Relaxed surfaces of NiSiP (F-43m)

Miller indices refer to the conventional cell with roughly a = 5.3 Å. A slab's termination, or an adsorbate's site, needn't be the most stable one. Unless it was free, the lattice is the bulk crystal's, which may come from another functional.

A (111) slab (3 Ni, 3 P and 3 Si atoms), relaxed in RPBE with the first 3 atoms held:
9
Lattice="3.9247 0 0 -1.9624 3.3989 0 0 0 21.9913" pbc="T T F"
Si 0 0 10.195
Ni 0 2.266 10.996
P 1.962 1.133 11.797
Si 1.962 1.133 7.018
Ni 0 0 7.852
P 0 2.266 8.56
Si 0 2.266 13.446
Ni 1.962 1.133 14.082
P 0 0 14.848

A (111) slab (3 Ni, 3 P and 3 Si atoms), relaxed in RPBE with the first 5 atoms held:
9
Lattice="3.9247 0 0 -1.9624 3.3989 0 0 0 21.9913" pbc="T T F"
Si 1.962 1.133 5.768
Ni 0 0 6.602
P 0 2.266 7.31
Si 0 0 8.945
Ni 0 2.266 9.746
P 1.962 1.133 10.406
Si 0 2.266 12.144
Ni 1.962 1.133 12.717
P 0 0 13.511

A (111) slab (3 Ni, 3 P and 3 Si atoms), relaxed in RPBE with the first 5 atoms held:
9
Lattice="3.9247 0 0 -1.9624 3.3989 0 0 0 21.9913" pbc="T T F"
P 0 0 5.894
Ni 1.962 1.133 6.66
Si 0 2.266 7.295
P 1.962 1.133 8.945
Ni 0 2.266 9.746
Si 0 0 10.466
P 0 2.266 12.146
Ni 0 0 12.817
Si 1.962 1.133 13.669

A (111) slab with CO added as an adsorbate (1 C, 9 Ni, 1 O, 9 P and 9 Si atoms), relaxed in RPBE with the first 15 atoms held:
29
Lattice="0 6.7978 0 -5.8871 3.3989 0 0 0 21.9913" pbc="T T F"
P 0 0 5.894
P -1.962 3.399 5.894
P -3.925 6.798 5.894
Ni -1.962 1.133 6.66
Ni -3.925 4.532 6.66
Ni 0 4.532 6.66
Si -3.925 2.266 7.295
Si 0 2.266 7.295
Si -1.962 5.665 7.295
P -1.962 1.133 8.945
P -3.925 4.532 8.945
P 0 4.532 8.945
Ni -3.925 2.266 9.746
Ni 0 2.266 9.746
Ni -1.962 5.665 9.746
Si -1.962 3.399 10.415
Si -3.925 6.798 10.415
Si 0 0 10.551
P 0 2.23 12.129
P -3.959 2.29 12.13
P -1.928 5.689 12.13
Ni -1.962 3.402 12.755
Ni -3.925 6.801 12.755
Ni 0 0.004 13.077
Si -2.143 1.24 13.69
Si 0 4.329 13.688
Si -3.744 4.639 13.69
C 0 0.011 14.898
O 0 0.016 16.062

A (111) slab with CO added as an adsorbate (1 C, 9 Ni, 1 O, 9 P and 9 Si atoms), relaxed in RPBE with the first 15 atoms held:
29
Lattice="0 6.7978 0 -5.8871 3.3989 0 0 0 21.9913" pbc="T T F"
P 0 0 5.894
P -1.962 3.399 5.894
P -3.925 6.798 5.894
Ni -1.962 1.133 6.66
Ni -3.925 4.532 6.66
Ni 0 4.532 6.66
Si -3.925 2.266 7.295
Si 0 2.266 7.295
Si -1.962 5.665 7.295
P -1.962 1.133 8.945
P -3.925 4.532 8.945
P 0 4.532 8.945
Ni -3.925 2.266 9.746
Ni 0 2.266 9.746
Ni -1.962 5.665 9.746
Si -1.963 3.394 10.449
Si -3.921 6.801 10.449
Si -0.018 0.01 10.524
P -0.17 2.335 12.14
P -4.173 2.409 12.116
P -2.107 5.777 12.14
Ni -2.137 3.492 12.791
Ni -4.092 6.903 12.791
Ni -0.163 0.094 13.01
Si -2.306 1.331 13.698
Si -0.148 4.521 13.697
Si -3.989 4.665 13.697
C -0.857 0.495 14.806
O -0.635 0.367 15.964

A (111) slab (9 Ni, 9 P and 9 Si atoms), relaxed in RPBE with the first 15 atoms held:
27
Lattice="0 6.7978 0 -5.8871 3.3989 0 0 0 21.9913" pbc="T T F"
P 0 0 5.894
P -1.962 3.399 5.894
P -3.925 6.798 5.894
Ni -1.962 1.133 6.66
Ni -3.925 4.532 6.66
Ni 0 4.532 6.66
Si -3.925 2.266 7.295
Si 0 2.266 7.295
Si -1.962 5.665 7.295
P -1.962 1.133 8.945
P -3.925 4.532 8.945
P 0 4.532 8.945
Ni -3.925 2.266 9.746
Ni 0 2.266 9.746
Ni -1.962 5.665 9.746
Si -0.001 0.002 10.454
Si -1.963 3.4 10.465
Si -3.925 6.799 10.462
P -3.949 2.353 12.141
P -0.026 2.354 12.141
P -1.989 5.752 12.141
Ni -0.028 0.088 12.796
Ni -1.991 3.488 12.811
Ni -3.953 6.886 12.807
Si -1.986 1.211 13.662
Si -3.954 4.61 13.662
Si -0.023 4.615 13.662
